Relaxed structures from a DFT study of Br2 adsorbed on bare W(110)

They can include metastable forms and reference structures, such as a clean host or a free molecule. Learned potentials proposed many of the starting structures, and made any amorphous part.

A slab (Br2W64), relaxed in r2SCAN+rVV10 with the first 32 atoms held:
66
Lattice="10.9511 0 0 -3.6504 10.3248 0 0 0 24" pbc="T T F"
W 0.913 1.291 5
W 3.65 1.291 5
W 6.388 1.291 5
W 9.126 1.291 5
W 0 3.872 5
W 2.738 3.872 5
W 5.476 3.872 5
W 8.213 3.872 5
W -0.913 6.453 5
W 1.825 6.453 5
W 4.563 6.453 5
W 7.301 6.453 5
W -1.825 9.034 5
W 0.913 9.034 5
W 3.65 9.034 5
W 6.388 9.034 5
W 0 0 7.235
W 2.738 0 7.235
W 5.476 0 7.235
W 8.213 0 7.235
W -0.913 2.581 7.235
W 1.825 2.581 7.235
W 4.563 2.581 7.235
W 7.301 2.581 7.235
W -1.825 5.162 7.235
W 0.913 5.162 7.235
W 3.65 5.162 7.235
W 6.388 5.162 7.235
W -2.738 7.744 7.235
W 0 7.744 7.235
W 2.738 7.744 7.235
W 5.476 7.744 7.235
W 0.91 1.289 9.478
W 3.64 1.284 9.467
W 6.382 1.294 9.48
W 9.121 1.294 9.478
W -0.003 3.87 9.472
W 2.738 3.856 9.468
W 5.471 3.871 9.493
W 8.206 3.873 9.485
W -0.91 6.455 9.472
W 1.832 6.452 9.485
W 4.567 6.454 9.493
W 7.3 6.469 9.468
W -1.823 9.036 9.478
W 0.917 9.031 9.478
W 3.656 9.031 9.48
W 6.398 9.04 9.467
W 2.74 0.004 11.631
W 8.205 0.009 11.625
W -0.908 2.587 11.642
W 1.835 2.592 11.632
W -1.811 5.165 11.631
W 0.898 5.16 11.631
W -0.005 7.738 11.642
W 8.203 7.733 11.632
W 1.833 10.316 11.625
W 7.298 10.321 11.631
W 7.351 2.543 11.677
W 4.539 2.599 11.671
W 3.609 5.167 11.664
W 6.429 5.158 11.664
W 5.499 7.726 11.671
W 2.687 7.782 11.677
Br 6.041 3.467 13.761
Br 3.998 6.858 13.761

A slab (Br2W64), relaxed in r2SCAN+rVV10 with the first 32 atoms held:
66
Lattice="10.9511 0 0 -3.6504 10.3248 0 0 0 24" pbc="T T F"
W 0.91 1.29 5
W 3.65 1.29 5
W 6.39 1.29 5
W 9.13 1.29 5
W 0 3.87 5
W 2.74 3.87 5
W 5.48 3.87 5
W 8.21 3.87 5
W -0.91 6.45 5
W 1.82 6.45 5
W 4.56 6.45 5
W 7.3 6.45 5
W -1.82 9.03 5
W 0.91 9.03 5
W 3.65 9.03 5
W 6.39 9.03 5
W 0 0 7.24
W 2.74 0 7.24
W 5.48 0 7.24
W 8.21 0 7.24
W -0.91 2.58 7.24
W 1.82 2.58 7.24
W 4.56 2.58 7.24
W 7.3 2.58 7.24
W -1.82 5.16 7.24
W 0.91 5.16 7.24
W 3.65 5.16 7.24
W 6.39 5.16 7.24
W 0 7.74 7.24
W 2.74 7.74 7.24
W 5.48 7.74 7.24
W 8.211 7.74 7.24
W 0.917 1.289 9.473
W 3.654 1.291 9.481
W 6.388 1.303 9.469
W 9.128 1.288 9.486
W -0.004 3.872 9.494
W 2.734 3.876 9.475
W 5.471 3.874 9.478
W 8.2 3.866 9.469
W -0.917 6.448 9.496
W 7.302 6.446 9.482
W 1.815 6.459 9.51
W 4.557 6.452 9.475
W -1.819 9.028 9.489
W 0.914 9.038 9.495
W 3.648 9.035 9.492
W 6.39 9.028 9.472
W 2.687 0.023 11.645
W 8.224 0.008 11.629
W 1.815 2.58 11.646
W 4.552 2.574 11.635
W 7.295 2.584 11.629
W 10.034 2.566 11.63
W 6.39 5.172 11.636
W 5.472 7.752 11.645
W 8.174 7.782 11.645
W -3.649 10.322 11.649
W 5.463 0.036 11.662
W 0.964 5.108 11.672
W 3.644 5.165 11.65
W 9.086 5.159 11.664
W 2.805 7.711 11.672
W -0.044 7.774 11.734
Br -0.431 5.913 13.758
Br 1.582 8.757 13.758

A slab (Br2W64), relaxed in rev-vdW-DF2 with the first 32 atoms held:
66
Lattice="10.9873 0 0 -3.6624 10.3589 0 0 0 24.0792" pbc="T T F"
W 0.916 1.295 5.016
W 3.662 1.295 5.016
W 6.409 1.295 5.016
W 9.156 1.295 5.016
W 0 3.885 5.016
W 2.747 3.885 5.016
W 5.494 3.885 5.016
W 8.24 3.885 5.016
W -0.916 6.474 5.016
W 1.831 6.474 5.016
W 4.578 6.474 5.016
W 7.325 6.474 5.016
W -1.831 9.064 5.016
W 0.916 9.064 5.016
W 3.662 9.064 5.016
W 6.409 9.064 5.016
W 0 0 7.259
W 2.747 0 7.259
W 5.494 0 7.259
W 8.24 0 7.259
W -0.916 2.59 7.259
W 1.831 2.59 7.259
W 4.578 2.59 7.259
W 7.325 2.59 7.259
W -1.831 5.179 7.259
W 0.916 5.179 7.259
W 3.662 5.179 7.259
W 6.409 5.179 7.259
W -2.747 7.77 7.259
W 0 7.77 7.259
W 2.747 7.77 7.259
W 5.494 7.77 7.259
W 0.918 1.293 9.503
W 3.656 1.287 9.504
W 6.415 1.303 9.504
W 9.153 1.298 9.503
W -0.001 3.881 9.496
W 2.748 3.879 9.499
W 5.495 3.885 9.517
W 8.233 3.887 9.518
W -0.916 6.462 9.495
W 1.828 6.475 9.505
W 4.581 6.474 9.505
W 7.325 6.487 9.495
W -1.825 9.062 9.518
W 0.914 9.064 9.517
W 3.661 9.07 9.499
W 6.409 9.068 9.496
W 2.687 0.042 11.699
W 7.384 2.549 11.699
W -0.911 2.597 11.668
W 1.845 2.601 11.672
W 4.551 2.615 11.678
W -1.816 5.186 11.659
W 0.916 5.186 11.672
W 3.618 5.207 11.671
W 6.404 5.209 11.704
W 0.004 7.74 11.704
W 2.791 7.743 11.671
W 5.493 7.764 11.672
W 8.224 7.762 11.659
W 1.858 10.334 11.678
W 4.563 10.348 11.672
W 7.319 10.352 11.668
Br 6.065 3.479 13.791
Br 0.342 9.471 13.791

A slab (Br2W64), relaxed in vdW-DF2 with the first 32 atoms held:
66
Lattice="11.2424 0 0 -3.7475 10.5994 0 0 0 24.6384" pbc="T T F"
W 0.937 1.325 5.133
W 3.747 1.325 5.133
W 6.558 1.325 5.133
W 9.369 1.325 5.133
W 0 3.975 5.133
W 2.811 3.975 5.133
W 5.622 3.975 5.133
W 8.431 3.975 5.133
W -0.937 6.625 5.133
W 1.873 6.625 5.133
W 4.684 6.625 5.133
W 7.495 6.625 5.133
W -1.874 9.274 5.133
W 0.937 9.274 5.133
W 3.747 9.274 5.133
W 6.558 9.274 5.133
W 0 0 7.427
W 2.811 0 7.427
W 5.622 0 7.427
W 8.431 0 7.427
W -0.937 2.65 7.427
W 1.873 2.65 7.427
W 4.684 2.65 7.427
W 7.495 2.65 7.427
W -1.874 5.299 7.427
W 0.937 5.299 7.427
W 3.747 5.299 7.427
W 6.558 5.299 7.427
W -2.811 7.95 7.427
W 0 7.95 7.427
W 2.811 7.95 7.427
W 5.622 7.95 7.427
W 0.94 1.322 9.725
W 3.741 1.319 9.734
W 6.564 1.331 9.734
W 9.365 1.329 9.725
W 0 3.97 9.719
W 2.811 3.969 9.721
W 5.624 3.974 9.747
W 8.425 3.976 9.744
W -0.936 6.614 9.723
W 1.87 6.626 9.727
W 4.688 6.624 9.727
W 7.494 6.636 9.723
W -1.867 9.274 9.743
W 0.934 9.275 9.747
W 3.747 9.28 9.721
W 6.558 9.279 9.719
W -0.931 2.659 11.941
W 1.889 2.66 11.944
W -1.856 5.31 11.932
W 0.937 5.306 11.946
W 3.701 5.327 11.942
W 2.856 7.923 11.941
W 5.62 7.945 11.946
W 8.413 7.94 11.932
W 4.668 10.589 11.944
W 7.487 10.591 11.941
W 2.741 0.042 11.979
W 7.563 2.608 11.979
W 4.652 2.68 11.95
W 6.552 5.337 11.981
W 0.006 7.912 11.982
W 1.905 10.571 11.95
Br 6.255 3.527 14.198
Br 0.301 9.724 14.198

A slab (Br2W64), relaxed in RPBE with the first 32 atoms held:
66
Lattice="11.0749 0 0 -3.6916 10.4415 0 0 0 24.2712" pbc="T T F"
W 0.923 1.306 5.057
W 3.691 1.306 5.057
W 6.46 1.306 5.057
W 9.229 1.306 5.057
W 0 3.916 5.057
W 2.769 3.916 5.057
W 5.538 3.916 5.057
W 8.306 3.916 5.057
W -0.923 6.526 5.057
W 1.846 6.526 5.057
W 4.615 6.526 5.057
W 7.383 6.526 5.057
W -1.846 9.136 5.057
W 0.923 9.136 5.057
W 3.691 9.136 5.057
W 6.46 9.136 5.057
W 0 0 7.317
W 2.769 0 7.317
W 5.538 0 7.317
W 8.306 0 7.317
W -0.923 2.61 7.317
W 1.846 2.61 7.317
W 4.615 2.61 7.317
W 7.384 2.61 7.317
W -1.846 5.22 7.317
W 0.923 5.22 7.317
W 3.691 5.22 7.317
W 6.46 5.22 7.317
W -2.769 7.831 7.317
W 0 7.831 7.317
W 2.769 7.831 7.317
W 5.538 7.831 7.317
W 0.926 1.302 9.581
W 3.685 1.297 9.584
W 6.466 1.314 9.584
W 9.225 1.309 9.581
W -0.001 3.911 9.574
W 2.77 3.91 9.577
W 5.539 3.916 9.597
W 8.299 3.918 9.596
W -0.923 6.514 9.573
W 1.842 6.527 9.583
W 4.618 6.526 9.583
W 7.383 6.538 9.573
W -1.839 9.135 9.596
W 0.921 9.136 9.598
W 3.69 9.142 9.577
W 6.46 9.141 9.574
W -1.829 5.228 11.748
W 8.289 7.824 11.748
W 2.712 0.037 11.796
W -0.92 2.618 11.758
W 1.862 2.621 11.761
W 4.587 2.636 11.771
W 7.439 2.574 11.796
W 0.924 5.228 11.761
W 3.648 5.248 11.763
W 6.457 5.251 11.797
W 0.003 7.801 11.797
W 2.812 7.805 11.763
W 5.535 7.825 11.761
W 1.872 10.417 11.771
W 4.598 10.431 11.762
W 7.379 10.434 11.758
Br 6.114 3.514 13.917
Br 0.344 9.539 13.917
